Relaxed structures: Pnma BaI2(101) on C2/c Nb2O5(100)

1 cell of BaI2(101) on 3 of Nb2O5(100), with [010] along [001]; the film is strained by +5.0% and +4.9% in the plane and −4.9% along its normal. The learned potential PET-MAD placed the film on the substrate, for up to three pairs of terminations. DFT then relaxed up to 6 Å on each side of the interface, with the rest of the substrate held and the rest of the film rigid, and the same atoms of each slab alone.

The interface (12 Ba, 24 I, 36 Nb and 90 O atoms), relaxed in r2SCAN+rVV10:
162
Lattice="0 5.5447 0 -14.6041 0 0 0 0 51.2" pbc="T T F"
O -9.876 2.349 6.608
O -5.008 2.349 6.608
O -0.14 2.349 6.608
O -14.463 5.122 6.612
O -9.595 5.122 6.612
O -4.726 5.122 6.612
Nb -10.822 0.767 7.41
Nb -5.954 0.767 7.41
Nb -1.086 0.767 7.41
O -12.273 2.125 7.394
O -7.405 2.125 7.394
O -2.537 2.125 7.394
Nb -13.527 3.539 7.409
Nb -8.659 3.539 7.409
Nb -3.791 3.539 7.409
O -12.067 4.896 7.391
O -7.199 4.896 7.391
O -2.331 4.896 7.391
O -10.251 0.87 9.201
O -5.383 0.87 9.201
O -0.515 0.87 9.201
O -14.091 3.641 9.201
O -9.223 3.641 9.201
O -4.355 3.641 9.201
O -12.452 0.005 10.537
O -7.584 0.005 10.537
O -2.716 0.005 10.537
O -11.89 2.777 10.537
O -7.022 2.777 10.537
O -2.154 2.777 10.537
Nb -10.919 1.32 10.938
Nb -6.051 1.32 10.938
Nb -1.183 1.32 10.938
Nb -13.42 4.093 10.938
Nb -8.552 4.093 10.938
Nb -3.684 4.093 10.938
O -14.252 2.2 11.744
O -9.384 2.2 11.744
O -4.516 2.2 11.744
O -10.088 4.972 11.744
O -5.22 4.972 11.744
O -0.352 4.972 11.744
O -11.818 1.142 12.836
O -6.95 1.142 12.836
O -2.082 1.142 12.836
O -12.522 3.915 12.836
O -7.654 3.915 12.836
O -2.786 3.915 12.836
Nb -13.345 2.033 13.651
Nb -8.477 2.033 13.651
Nb -3.609 2.033 13.651
Nb -10.995 4.805 13.651
Nb -6.127 4.805 13.651
Nb -1.259 4.805 13.651
O -14.328 0.571 14.033
O -9.46 0.571 14.033
O -4.592 0.571 14.033
O -10.012 3.344 14.033
O -5.144 3.344 14.033
O -0.276 3.344 14.033
O -12.656 2.5 15.373
O -7.788 2.5 15.373
O -2.92 2.5 15.373
O -11.684 5.272 15.373
O -6.816 5.272 15.373
O -1.948 5.272 15.373
O -10.012 1.657 16.712
O -5.144 1.657 16.712
O -0.276 1.657 16.712
O -14.328 4.429 16.712
O -9.46 4.429 16.712
O -4.592 4.429 16.712
Nb -10.995 0.195 17.094
Nb -6.127 0.195 17.094
Nb -1.259 0.195 17.094
Nb -13.345 2.967 17.094
Nb -8.477 2.967 17.094
Nb -3.609 2.967 17.094
O -12.522 1.086 17.91
O -7.654 1.086 17.91
O -2.786 1.086 17.91
O -11.818 3.858 17.91
O -6.95 3.858 17.91
O -2.082 3.858 17.91
O -10.077 0.041 19.007
O -5.215 0.03 19.006
O -0.347 0.033 19.012
O -14.247 2.801 19.004
O -9.375 2.803 19.004
O -4.515 2.78 19.002
Nb -13.433 0.933 19.85
Nb -8.554 0.928 19.841
Nb -3.692 0.921 19.847
Nb -10.919 3.702 19.788
Nb -6.044 3.69 19.778
Nb -1.177 3.692 19.808
O -11.86 2.229 20.195
O -7.02 2.232 20.207
O -2.172 2.233 20.205
O -12.443 5.01 20.225
O -7.559 5.01 20.199
O -2.706 4.999 20.186
O -5.271 4.044 21.489
O -10.176 4.157 21.507
O -0.534 4.176 21.529
O -4.317 1.2 21.638
O -9.174 1.364 21.599
O -14.034 1.487 21.558
O -11.949 0.367 23.035
O -7.339 5.404 22.98
O -2.297 2.513 23.058
Nb -6.021 4.158 23.215
O -12.308 3.196 23.346
Nb -10.781 4.282 23.27
Nb -3.653 1.335 23.42
Nb -8.62 1.392 23.416
Nb -13.372 1.5 23.384
Nb -1.045 4.152 23.363
O -7.162 2.631 23.454
O -2.515 5.263 23.847
O -14.529 0.094 23.879
O -9.771 2.79 23.97
O -4.688 2.619 24.242
O -4.994 5.318 24.23
O -9.652 5.539 24.221
O -0.08 2.909 24.307
I -12.436 1.188 26.187
Ba -4.437 4.069 26.491
I -6.939 1.234 26.619
I -2.331 1.297 27.258
I -9.982 3.982 27.622
Ba -13.431 3.936 27.92
Ba -8.933 1.218 29.479
I -5.366 4.016 29.787
I -12.566 1.209 30.177
I -1.219 4.015 30.415
Ba -3.437 1.242 31.084
I -9.688 4.001 31.54
I -6.767 1.235 32.422
Ba -13.023 3.992 32.874
I -0.698 1.234 33.406
I -3.969 4.013 33.928
I -11.078 1.234 34.237
Ba -7.621 4.008 34.373
Ba -2.861 1.232 36.093
I -14.023 4.007 36.227
I -6.516 1.23 36.538
I -9.792 4.004 37.054
Ba -12.07 1.242 37.59
I -3.717 4.001 38.045
I -0.796 1.235 38.928
Ba -7.052 3.992 39.379
I -9.242 1.228 40.112
I -12.598 4.005 40.318
I -4.866 1.226 40.53
Ba -1.527 4.007 40.974
Ba -11.785 1.232 42.621
I -0.598 1.233 42.934
I -7.488 3.998 42.969
Ba -5.48 1.224 43.7
I -3.464 4 44.16
I -11.556 4.008 44.544

The strained slab of Pnma BaI2(101) alone (12 Ba and 24 I atoms), relaxed in r2SCAN+rVV10:
36
Lattice="0 5.5447 0 -14.6041 0 0 0 0 32" pbc="T T F"
I -13.406 1.198 6.702
I -6.857 1.193 7.13
Ba -4.821 3.966 7.486
I -2.825 1.194 8.285
I -9.776 3.966 8.288
Ba -13.184 3.97 8.628
Ba -8.809 1.192 10.237
I -5.49 3.97 10.671
I -12.375 1.193 10.924
I -1.118 3.97 11.12
Ba -3.319 1.203 11.848
I -9.57 3.963 12.304
I -6.649 1.197 13.186
Ba -12.905 3.954 13.638
I -0.58 1.196 14.17
I -3.851 3.975 14.692
I -10.96 1.196 15.001
Ba -7.503 3.97 15.136
Ba -2.744 1.194 16.857
I -13.905 3.969 16.991
I -6.398 1.192 17.302
I -9.674 3.966 17.818
Ba -11.952 1.203 18.354
I -3.599 3.963 18.809
I -0.678 1.197 19.691
Ba -6.934 3.954 20.143
I -9.124 1.189 20.876
I -12.48 3.967 21.082
I -4.748 1.188 21.294
Ba -1.409 3.969 21.738
Ba -11.667 1.194 23.385
I -0.48 1.195 23.698
I -7.37 3.96 23.733
Ba -5.362 1.186 24.464
I -3.347 3.962 24.924
I -11.438 3.97 25.307

The interface (12 Ba, 24 I, 36 Nb and 90 O atoms), relaxed in r2SCAN+rVV10:
162
Lattice="0 5.5447 0 -14.6041 0 0 0 0 53.76" pbc="T T F"
O -9.876 2.349 6.878
O -5.008 2.349 6.878
O -0.14 2.349 6.878
O -14.463 5.122 6.881
O -9.595 5.122 6.881
O -4.726 5.122 6.881
Nb -10.822 0.767 7.679
Nb -5.954 0.767 7.679
Nb -1.086 0.767 7.679
O -12.273 2.125 7.663
O -7.405 2.125 7.663
O -2.537 2.125 7.663
Nb -13.527 3.539 7.678
Nb -8.659 3.539 7.678
Nb -3.791 3.539 7.678
O -12.067 4.896 7.661
O -7.199 4.896 7.661
O -2.331 4.896 7.661
O -10.251 0.87 9.47
O -5.383 0.87 9.47
O -0.515 0.87 9.47
O -14.091 3.641 9.471
O -9.223 3.641 9.471
O -4.355 3.641 9.471
O -12.452 0.005 10.807
O -7.584 0.005 10.807
O -2.716 0.005 10.807
O -11.89 2.777 10.806
O -7.022 2.777 10.806
O -2.154 2.777 10.806
Nb -10.919 1.32 11.208
Nb -6.051 1.32 11.208
Nb -1.183 1.32 11.208
Nb -13.42 4.093 11.208
Nb -8.552 4.093 11.208
Nb -3.684 4.093 11.208
O -14.252 2.2 12.013
O -9.384 2.2 12.013
O -4.516 2.2 12.013
O -10.088 4.972 12.013
O -5.22 4.972 12.013
O -0.352 4.972 12.013
O -11.818 1.142 13.105
O -6.95 1.142 13.105
O -2.082 1.142 13.105
O -12.522 3.915 13.105
O -7.654 3.915 13.105
O -2.786 3.915 13.105
Nb -13.345 2.033 13.921
Nb -8.477 2.033 13.921
Nb -3.609 2.033 13.921
Nb -10.995 4.805 13.921
Nb -6.127 4.805 13.921
Nb -1.259 4.805 13.921
O -14.328 0.571 14.303
O -9.46 0.571 14.303
O -4.592 0.571 14.303
O -10.012 3.344 14.303
O -5.144 3.344 14.303
O -0.276 3.344 14.303
O -12.656 2.5 15.642
O -7.788 2.5 15.642
O -2.92 2.5 15.642
O -11.684 5.272 15.642
O -6.816 5.272 15.642
O -1.948 5.272 15.642
O -10.012 1.657 16.982
O -5.144 1.657 16.982
O -0.276 1.657 16.982
O -14.328 4.429 16.982
O -9.46 4.429 16.982
O -4.592 4.429 16.982
Nb -10.995 0.195 17.364
Nb -6.127 0.195 17.364
Nb -1.259 0.195 17.364
Nb -13.345 2.967 17.364
Nb -8.477 2.967 17.364
Nb -3.609 2.967 17.364
O -12.522 1.086 18.179
O -7.654 1.086 18.179
O -2.786 1.086 18.179
O -11.818 3.858 18.179
O -6.95 3.858 18.179
O -2.082 3.858 18.179
O -5.212 0.021 19.266
O -0.345 0.015 19.293
O -10.083 0.051 19.273
O -14.24 2.797 19.29
O -9.383 2.804 19.269
O -4.525 2.797 19.269
Nb -13.431 0.927 20.087
Nb -8.571 0.942 20.132
Nb -3.663 0.911 20.054
Nb -10.92 3.7 20.051
Nb -6.047 3.696 20.056
Nb -1.155 3.693 20.17
O -11.878 2.235 20.474
O -7.035 2.248 20.472
O -2.164 2.22 20.471
O -12.437 5.01 20.484
O -7.578 5.031 20.482
O -2.693 4.996 20.477
O -10.151 4.207 21.743
O -14.112 1.295 21.83
O -4.402 1.37 21.762
O -5.372 4.151 21.793
O -9.188 1.449 21.89
O -0.534 3.975 21.917
O -12.176 2.837 23.219
O -2.557 5.28 23.258
O -7.146 0.332 23.383
Nb -3.781 1.353 23.53
Nb -10.849 4.202 23.484
Nb -13.452 1.458 23.597
O -2.266 2.405 23.636
Nb -5.921 4.235 23.582
O -12.148 0.032 23.734
Nb -8.551 1.464 23.693
O -7.455 3.15 23.788
Nb -1.197 4.171 23.778
O -4.866 2.773 24.207
O -9.638 0.09 24.4
O -0.064 5.527 24.409
O -9.904 2.97 24.519
O -4.838 5.538 24.469
O -14.449 2.66 24.603
I -2.492 4.161 26.365
I -7.338 1.44 26.796
Ba -9.534 4.243 26.876
Ba -0.528 1.386 27.003
I -11.75 1.45 27.051
I -3.283 1.389 29.009
I -14.588 4.161 29.511
I -8.664 4.171 30.245
Ba -6.372 1.398 30.356
I -12.023 1.391 31.466
I -4.55 4.166 31.564
Ba -1.093 1.396 31.699
Ba -10.938 4.164 33.42
I -7.495 1.394 33.554
I -14.592 4.162 33.865
I -3.264 1.391 34.381
Ba -5.542 4.174 34.916
I -11.793 1.389 35.372
I -8.872 4.167 36.254
Ba -0.524 1.38 36.706
I -2.803 4.166 37.238
I -6.074 1.4 37.76
I -13.183 4.166 38.07
Ba -9.726 1.396 38.205
Ba -4.967 4.164 39.925
I -1.524 1.394 40.059
I -8.621 4.162 40.371
I -11.962 1.389 40.863
Ba -14.186 4.162 41.345
I -5.936 1.39 41.813
I -2.867 4.171 42.862
Ba -9.284 1.381 43.142
I -11.552 4.159 43.819
I -7.398 4.159 44.593
Ba -4.453 1.404 44.953
I -3.789 4.183 46.87

The strained slab of Pnma BaI2(101) alone (12 Ba and 24 I atoms), relaxed in r2SCAN+rVV10:
36
Lattice="0 5.5447 0 -14.6041 0 0 0 0 35.84" pbc="T T F"
I -1.911 2.575 6.886
Ba -1.344 5.334 8.684
I -12.796 1.134 8.979
I -8.871 1.294 9.887
Ba -11.174 3.956 10.558
I -3.247 1.484 10.959
I -0.044 4.154 11.769
Ba -6.442 1.375 12.399
I -8.64 4.141 12.911
I -11.934 1.413 13.371
I -4.514 4.167 13.668
Ba -1.057 1.397 13.804
Ba -10.902 4.165 15.524
I -7.459 1.395 15.658
I -14.556 4.163 15.97
I -3.228 1.392 16.485
Ba -5.507 4.175 17.021
I -11.758 1.389 17.476
I -8.837 4.168 18.358
Ba -0.488 1.381 18.81
I -2.767 4.167 19.343
I -6.038 1.401 19.864
I -13.148 4.167 20.174
Ba -9.69 1.397 20.309
Ba -4.931 4.165 22.03
I -1.488 1.395 22.164
I -8.585 4.163 22.475
I -11.926 1.39 22.968
Ba -14.15 4.163 23.45
I -5.9 1.391 23.918
I -2.831 4.172 24.966
Ba -9.248 1.383 25.246
I -11.516 4.16 25.924
I -7.363 4.16 26.697
Ba -4.417 1.405 27.057
I -3.753 4.184 28.974

The interface (12 Ba, 24 I, 36 Nb and 90 O atoms), relaxed in r2SCAN+rVV10:
162
Lattice="0 5.5447 0 -14.6041 0 0 0 0 53.76" pbc="T T F"
O -9.876 2.349 7.333
O -5.008 2.349 7.333
O -0.14 2.349 7.333
O -14.463 5.122 7.336
O -9.595 5.122 7.336
O -4.726 5.122 7.336
Nb -10.822 0.767 8.134
Nb -5.954 0.767 8.134
Nb -1.086 0.767 8.134
O -12.273 2.125 8.118
O -7.405 2.125 8.118
O -2.537 2.125 8.118
Nb -13.527 3.539 8.133
Nb -8.659 3.539 8.133
Nb -3.791 3.539 8.133
O -12.067 4.896 8.116
O -7.199 4.896 8.116
O -2.331 4.896 8.116
O -10.251 0.87 9.925
O -5.383 0.87 9.925
O -0.515 0.87 9.925
O -14.091 3.641 9.925
O -9.223 3.641 9.925
O -4.355 3.641 9.925
O -12.452 0.005 11.262
O -7.584 0.005 11.262
O -2.716 0.005 11.262
O -11.89 2.777 11.261
O -7.022 2.777 11.261
O -2.154 2.777 11.261
Nb -10.919 1.32 11.663
Nb -6.051 1.32 11.663
Nb -1.183 1.32 11.663
Nb -13.42 4.093 11.663
Nb -8.552 4.093 11.663
Nb -3.684 4.093 11.663
O -14.252 2.2 12.468
O -9.384 2.2 12.468
O -4.516 2.2 12.468
O -10.088 4.972 12.468
O -5.22 4.972 12.468
O -0.352 4.972 12.468
O -11.818 1.142 13.56
O -6.95 1.142 13.56
O -2.082 1.142 13.56
O -12.522 3.915 13.56
O -7.654 3.915 13.56
O -2.786 3.915 13.56
Nb -13.345 2.033 14.376
Nb -8.477 2.033 14.376
Nb -3.609 2.033 14.376
Nb -10.995 4.805 14.376
Nb -6.127 4.805 14.376
Nb -1.259 4.805 14.376
O -14.328 0.571 14.758
O -9.46 0.571 14.758
O -4.592 0.571 14.758
O -10.012 3.344 14.758
O -5.144 3.344 14.758
O -0.276 3.344 14.758
O -12.656 2.5 16.097
O -7.788 2.5 16.097
O -2.92 2.5 16.097
O -11.684 5.272 16.097
O -6.816 5.272 16.097
O -1.948 5.272 16.097
O -10.012 1.657 17.437
O -5.144 1.657 17.437
O -0.276 1.657 17.437
O -14.328 4.429 17.437
O -9.46 4.429 17.437
O -4.592 4.429 17.437
Nb -10.995 0.195 17.819
Nb -6.127 0.195 17.819
Nb -1.259 0.195 17.819
Nb -13.345 2.967 17.819
Nb -8.477 2.967 17.819
Nb -3.609 2.967 17.819
O -12.522 1.086 18.634
O -7.654 1.086 18.634
O -2.786 1.086 18.634
O -11.818 3.858 18.634
O -6.95 3.858 18.634
O -2.082 3.858 18.634
O -10.088 0.014 19.738
O -5.212 0.047 19.729
O -0.342 0.035 19.726
O -14.252 2.789 19.723
O -9.38 2.795 19.733
O -4.508 2.809 19.73
Nb -8.557 0.921 20.526
Nb -6.045 3.701 20.528
Nb -1.176 3.692 20.497
Nb -13.416 0.922 20.559
Nb -3.693 0.935 20.583
Nb -10.906 3.691 20.572
O -11.915 2.224 20.924
O -7.001 2.229 20.929
O -2.141 2.233 20.92
O -12.434 5.007 20.933
O -7.585 4.997 20.925
O -2.702 5.015 20.95
O -0.408 4.117 22.201
O -5.364 4.253 22.233
O -14.099 1.334 22.322
O -9.223 1.324 22.255
O -4.294 1.47 22.313
O -10.293 4 22.318
O -2.109 0.443 23.703
O -7.324 2.94 23.723
Nb -1.122 4.395 23.916
O -12.298 5.282 23.918
Nb -8.594 1.423 24.042
Nb -5.984 4.212 24.015
Nb -13.582 1.416 24.13
Nb -3.722 1.504 24.148
O -12.046 2.441 24.141
O -2.49 3.216 24.194
Nb -10.909 4.137 24.154
O -7.115 0.176 24.385
O -9.67 5.436 24.664
O -4.556 5.529 24.702
O -4.976 2.806 24.835
O -0.02 2.785 24.843
O -9.565 2.629 24.98
O -14.582 5.468 25.102
I -11.61 4.178 27.047
I -2.751 1.308 27.215
Ba -0.43 4.049 27.387
I -5.846 4.043 28.365
I -13.584 1.309 28.883
Ba -9.126 3.956 29.149
Ba -4.545 1.259 30.359
I -1.806 4.057 30.664
I -8.377 1.203 31.032
I -11.736 4.03 31.472
Ba -14.076 1.262 32.122
I -5.723 4.021 32.577
I -2.802 1.256 33.459
Ba -9.057 4.013 33.911
I -11.336 1.254 34.444
I -0.003 4.033 34.965
I -7.113 1.254 35.275
Ba -3.655 4.029 35.41
Ba -13.5 1.253 37.131
I -10.057 4.027 37.265
I -2.55 1.251 37.576
I -5.826 4.024 38.092
Ba -8.105 1.262 38.627
I -14.356 4.021 39.083
I -11.435 1.256 39.965
Ba -3.086 4.013 40.417
I -5.356 1.246 40.883
I -1.188 1.244 41.697
I -8.566 4.021 41.682
Ba -12.263 4.028 42.13
Ba -7.397 1.246 43.608
I -4.318 4.016 43.667
I -10.955 1.255 44.033
Ba -2.452 1.239 44.829
I -0.158 4.018 44.848
I -5.544 1.249 46.417

The strained slab of Pnma BaI2(101) alone (12 Ba and 24 I atoms), relaxed in r2SCAN+rVV10:
36
Lattice="0 5.5447 0 -14.6041 0 0 0 0 33.6" pbc="T T F"
I -11.611 4.007 6.66
I -2.348 1.239 8.25
Ba -0.084 4.01 8.241
I -6.218 4.021 9.05
I -12.806 1.236 9.433
Ba -9.767 4.04 9.466
Ba -4.9 1.24 10.941
I -8.596 1.258 11.42
I -1.368 4.014 11.384
I -11.804 4.015 12.2
Ba -14.067 1.246 12.666
I -5.713 4.005 13.122
I -2.793 1.24 14.004
Ba -9.048 3.997 14.456
I -11.327 1.238 14.988
I -14.598 4.017 15.51
I -7.104 1.238 15.819
Ba -3.646 4.013 15.954
Ba -13.491 1.236 17.675
I -10.048 4.011 17.809
I -2.541 1.234 18.12
I -5.817 4.008 18.636
Ba -8.096 1.246 19.172
I -14.347 4.005 19.627
I -11.426 1.24 20.509
Ba -3.077 3.997 20.961
I -5.347 1.23 21.427
I -1.179 1.228 22.241
I -8.557 4.005 22.226
Ba -12.254 4.012 22.675
Ba -7.388 1.23 24.152
I -4.308 4 24.212
I -10.945 1.239 24.578
Ba -2.443 1.223 25.373
I -0.148 4.002 25.392
I -5.535 1.233 26.961
